Relaxed point defects in Cu2Mg10Zn13Te24 (Pm)

Each is one defect in a periodic cell, named by the atoms that it adds and removes. Nearby atoms may have rearranged, and its site needn't be the most stable one. Unless it was free, the lattice is the bulk crystal's, which may come from another functional.

One Zn vacancy (Cu4Mg20Te48Zn25, net moment 1 μB), relaxed in r2SCAN:
97
Lattice="-7.1974 0 -10.2383 -7.1974 -13.2895 -10.2383 -21.6649 0 0.0316" pbc="T T T"
Te -12.717 -13.263 -18.084
Zn -17.075 -11.176 -16.849
Te -19.772 -11.049 -16.758
Zn -27.959 -11.133 -16.746
Te -30.63 -11.038 -16.739
Te -27.001 -8.964 -15.566
Te -16.157 -8.995 -15.612
Zn -24.344 -8.934 -15.555
Zn -13.489 -8.943 -15.632
Te -12.627 -11.124 -14.361
Te -23.52 -6.664 -14.371
Zn -20.876 -6.662 -14.361
Te -12.69 -6.671 -14.405
Zn -31.617 -11.152 -14.26
Zn -20.776 -11.172 -14.282
Te -23.458 -11.123 -14.326
Zn -31.71 -6.672 -14.31
Te -30.846 -8.887 -13.07
Te -20.009 -8.881 -13.132
Te -30.854 -4.448 -13.069
Te -20.002 -4.444 -13.133
Mg -28.057 -8.976 -12.981
Mg -17.224 -8.944 -13.045
Mg -28.07 -4.375 -12.979
Mg -17.216 -4.381 -13.034
Zn -28.099 -13.281 -12.919
Te -16.305 -6.667 -11.757
Mg -24.441 -11.162 -11.68
Mg -13.568 -11.123 -11.725
Te -27.154 -6.669 -11.73
Mg -24.399 -6.667 -11.696
Mg -13.537 -6.66 -11.728
Mg -24.411 -2.169 -11.672
Mg -13.545 -2.17 -11.71
Te -27.232 -11.198 -11.558
Te -16.377 -11.19 -11.631
Te -27.209 -2.125 -11.597
Te -16.36 -2.131 -11.625
Mg -20.817 -8.896 -10.486
Mg -20.808 -4.435 -10.487
Te -12.419 -13.274 -10.441
Mg -9.928 -9 -10.412
Mg -9.943 -4.364 -10.413
Te -23.572 -8.912 -10.288
Te -12.707 -8.899 -10.307
Te -23.562 -4.426 -10.286
Te -12.718 -4.416 -10.307
Te -19.866 -6.666 -9.152
Te -9.029 -6.676 -9.175
Cu -18.52 -0.021 -9.153
Te -8.953 -11.271 -9.088
Cu -28.036 -11.173 -9.076
Te -19.902 -11.138 -9.052
Zn -17.185 -11.047 -9.1
Mg -27.93 -6.687 -9.072
Mg -17.104 -6.666 -9.111
Zn -17.186 -2.28 -9.099
Te -19.902 -2.191 -9.052
Zn -28.042 -2.139 -9.051
Te -9.018 -2.079 -9.092
Mg -13.438 -0.018 -7.897
Te -27.107 -9.06 -7.849
Te -16.211 -8.976 -7.806
Zn -24.457 -8.924 -7.768
Zn -13.541 -8.917 -7.788
Zn -24.414 -4.42 -7.756
Te -16.217 -4.355 -7.804
Zn -13.549 -4.412 -7.785
Te -27.066 -4.327 -7.82
Mg -24.369 -0.017 -7.849
Te -16.318 -0.018 -7.787
Te -23.623 -6.675 -6.569
Mg -20.82 -6.667 -6.554
Te -12.754 -6.664 -6.598
Mg -9.944 -6.672 -6.576
Zn -9.89 -2.174 -6.591
Te -23.428 -2.287 -6.497
Te -12.583 -2.28 -6.519
Zn -20.76 -2.19 -6.506
Zn -6.295 -4.4 -5.363
Te -8.958 -4.35 -5.366
Te -19.81 -4.364 -5.322
Zn -17.152 -4.397 -5.314
Zn -6.371 -0.027 -5.347
Te -19.918 -0.018 -5.217
Zn -17.251 -0.017 -5.249
Te -9.066 -0.027 -5.229
Te -16.265 -2.206 -4.088
Te -5.422 -2.21 -4.114
Zn -24.412 -2.179 -4.019
Zn -13.585 -2.157 -4.046
Te -23.557 -0.014 -2.693
Te -12.741 -0.02 -2.693
Zn -10.094 -0.022 -2.742
Te -16.079 -0.015 -0.155
Cu -13.481 -0.018 -0.17
Cu -2.614 -0.01 -0.215
